Relaxed crystal structures

PbSi3C4 (P-43m), relaxed in r2SCAN:
{"group": "P-43m", "cell": {"a": 4.573}, "sites": [["Pb", "1a", 0, 0, 0], ["Si", "3c", 0, 0.5, 0.5], ["C", "4e", 0.2743, 0.2743, 0.2743]]}

NaAlSi2C3 (P42/mmc), relaxed in r2SCAN:
{"group": "P4_2/mmc", "cell": {"a": 5.5, "c": 5.453}, "sites": [["Na", "2c", 0, 0.5, 0], ["Al", "2e", 0, 0, 0.25], ["Si", "4k", 0.2435, 0.5, 0.5], ["C", "2f", 0.5, 0.5, 0.25], ["C", "4j", 0.2617, 0, 0]]}

MgSi2C2 (R-3m), relaxed in r2SCAN:
{"group": "R-3m", "cell": {"a": 3.06, "c": 20.777}, "sites": [["Mg", "3a", 0, 0, 0], ["Si", "6c", 0, 0, 0.4429], ["C", "6c", 0, 0, 0.2571]]}

PbSiC2 (I-42d), relaxed in r2SCAN:
{"group": "I-42d", "cell": {"a": 4.842, "c": 9.376}, "sites": [["Pb", "4a", 0, 0, 0], ["Si", "4b", 0, 0, 0.5], ["C", "8d", 0.3201, 0.25, 0.125]]}

PbSiC2 (Pna21), relaxed in r2SCAN:
{"group": "Pna2_1", "cell": {"a": 5.817, "b": 6.793, "c": 5.57}, "sites": [["Pb", "4a", 0.0918, 0.6231, 0.989], ["Si", "4a", 0.0718, 0.1252, -0.0121], ["C", "4a", 0.0518, 0.093, 0.3261], ["C", "4a", 0.1154, 0.6584, 0.3989]]}

PbSiC2 (P-4m2), relaxed in r2SCAN:
{"group": "P-4m2", "cell": {"a": 3.365, "c": 4.884}, "sites": [["Pb", "1a", 0, 0, 0], ["Si", "1c", 0.5, 0.5, 0.5], ["C", "2g", 0, 0.5, 0.3043]]}

PbSiC2 (R3m), relaxed in r2SCAN:
{"group": "R3m", "cell": {"a": 3.395, "c": 16.934}, "sites": [["Pb", "3a", 0, 0, 0], ["Si", "3a", 0, 0, 0.502], ["C", "3a", 0, 0, 0.1365], ["C", "3a", 0, 0, 0.6101]]}

PbSiC2 (P3m1), relaxed in r2SCAN:
{"group": "P3m1", "cell": {"a": 3.384, "c": 5.676}, "sites": [["Pb", "1b", "1/3", "2/3", 0], ["C", "1b", "1/3", "2/3", 0.4068], ["Si", "1c", "2/3", "1/3", 0.5045], ["C", "1c", "2/3", "1/3", 0.829]]}

PbSiC2 (P3m1), relaxed in PBEsol:
{"group": "P3m1", "cell": {"a": 3.375, "c": 5.655}, "sites": [["Pb", "1b", "1/3", "2/3", 0], ["C", "1b", "1/3", "2/3", 0.4058], ["Si", "1c", "2/3", "1/3", 0.5028], ["C", "1c", "2/3", "1/3", 0.8292]]}

BeSi2C2 (P3m1), relaxed in r2SCAN:
{"group": "P3m1", "cell": {"a": 3.029, "c": 6.557}, "sites": [["C", "1b", "1/3", "2/3", 0], ["Be", "1c", "2/3", "1/3", 0.1617], ["C", "1c", "2/3", "1/3", 0.4256], ["Si", "1a", 0, 0, 0.5116], ["Si", "1a", 0, 0, 0.8769]]}
